Relaxed structures: NaAuH2

In NaAuH2, every Na atom was replaced by K, Rb or Cs. Each began in the structure of NaAuH2, and the atoms and the lattice relaxed within its symmetry.

NaAuH2 (R-3m), relaxed in PBEsol (Quantum ESPRESSO):
{"group": "R-3m", "cell": {"a": 3.588, "c": 15.07}, "sites": [["Au", "3b", 0, 0, 0.5], ["H", "6c", 0, 0, 0.3911], ["Na", "3a", 0, 0, 0]]}

NaAuH2 (R-3m), relaxed in r2SCAN (VASP):
{"group": "R-3m", "cell": {"a": 3.633, "c": 15.044}, "sites": [["Au", "3b", 0, 0, 0.5], ["H", "6c", 0, 0, 0.3913], ["Na", "3a", 0, 0, 0]]}

NaAuH2 (R-3m), relaxed in PBEsol+D3 (GPAW):
{"group": "R-3m", "cell": {"a": 3.528, "c": 14.895}, "sites": [["Au", "3b", 0, 0, 0.5], ["H", "6c", 0, 0, 0.3895], ["Na", "3a", 0, 0, 0]]}

NaAuH2 (R-3m), relaxed in r2SCAN+D3(BJ) (GPAW):
{"group": "R-3m", "cell": {"a": 3.576, "c": 15.065}, "sites": [["Au", "3b", 0, 0, 0.5], ["H", "6c", 0, 0, 0.391], ["Na", "3a", 0, 0, 0]]}

NaAuH2 (R-3m), relaxed in LDA (SIESTA) (doubtful: it relaxed to a cell whose proportions differ from the given one's by over 8%):
{"group": "R-3m", "cell": {"a": 3.4, "c": 14.993}, "sites": [["Au", "3b", 0, 0, 0.5], ["H", "6c", 0, 0, 0.3913], ["Na", "3a", 0, 0, 0]]}

KAuH2 (R-3m), relaxed in PBEsol (Quantum ESPRESSO):
{"group": "R-3m", "cell": {"a": 4.429, "c": 14.764}, "sites": [["Au", "3b", 0, 0, 0.5], ["H", "6c", 0, 0, 0.3887], ["K", "3a", 0, 0, 0]]}

KAuH2 (R-3m), relaxed in r2SCAN (VASP):
{"group": "R-3m", "cell": {"a": 4.464, "c": 14.927}, "sites": [["Au", "3b", 0, 0, 0.5], ["H", "6c", 0, 0, 0.3904], ["K", "3a", 0, 0, 0]]}

KAuH2 (R-3m), relaxed in PBEsol+D3 (GPAW):
{"group": "R-3m", "cell": {"a": 4.262, "c": 14.941}, "sites": [["Au", "3b", 0, 0, 0.5], ["H", "6c", 0, 0, 0.3897], ["K", "3a", 0, 0, 0]]}

KAuH2 (R-3m), relaxed in r2SCAN+D3(BJ) (GPAW):
{"group": "R-3m", "cell": {"a": 4.386, "c": 14.89}, "sites": [["Au", "3b", 0, 0, 0.5], ["H", "6c", 0, 0, 0.3896], ["K", "3a", 0, 0, 0]]}

KAuH2 (R-3m), relaxed in LDA (SIESTA) (doubtful: it relaxed to a cell whose proportions differ from the given one's by over 8%):
{"group": "R-3m", "cell": {"a": 4.079, "c": 15.049}, "sites": [["Au", "3b", 0, 0, 0.5], ["H", "6c", 0, 0, 0.3919], ["K", "3a", 0, 0, 0]]}

RbAuH2 (R-3m), relaxed in PBEsol (Quantum ESPRESSO):
{"group": "R-3m", "cell": {"a": 4.787, "c": 14.632}, "sites": [["Au", "3b", 0, 0, 0.5], ["H", "6c", 0, 0, 0.3876], ["Rb", "3a", 0, 0, 0]]}

RbAuH2 (R-3m), relaxed in r2SCAN (VASP):
{"group": "R-3m", "cell": {"a": 4.816, "c": 14.814}, "sites": [["Au", "3b", 0, 0, 0.5], ["H", "6c", 0, 0, 0.3894], ["Rb", "3a", 0, 0, 0]]}

RbAuH2 (R-3m), relaxed in PBEsol+D3 (GPAW) (doubtful: it relaxed to a cell whose proportions differ from the given one's by over 8%):
{"group": "R-3m", "cell": {"a": 4.763, "c": 14.043}, "sites": [["Au", "3b", 0, 0, 0.5], ["H", "6c", 0, 0, 0.3824], ["Rb", "3a", 0, 0, 0]]}

RbAuH2 (R-3m), relaxed in r2SCAN+D3(BJ) (GPAW):
{"group": "R-3m", "cell": {"a": 4.764, "c": 14.645}, "sites": [["Au", "3b", 0, 0, 0.5], ["H", "6c", 0, 0, 0.3877], ["Rb", "3a", 0, 0, 0]]}

CsAuH2 (R-3m), relaxed in PBEsol (Quantum ESPRESSO) (doubtful: it relaxed to a cell whose proportions differ from the given one's by over 8%):
{"group": "R-3m", "cell": {"a": 5.174, "c": 14.176}, "sites": [["Au", "3b", 0, 0, 0.5], ["Cs", "3a", 0, 0, 0], ["H", "6c", 0, 0, 0.3839]]}

CsAuH2 (R-3m), relaxed in r2SCAN (VASP) (doubtful: it relaxed to a cell whose proportions differ from the given one's by over 8%):
{"group": "R-3m", "cell": {"a": 5.249, "c": 14.401}, "sites": [["Au", "3b", 0, 0, 0.5], ["Cs", "3a", 0, 0, 0], ["H", "6c", 0, 0, 0.3862]]}
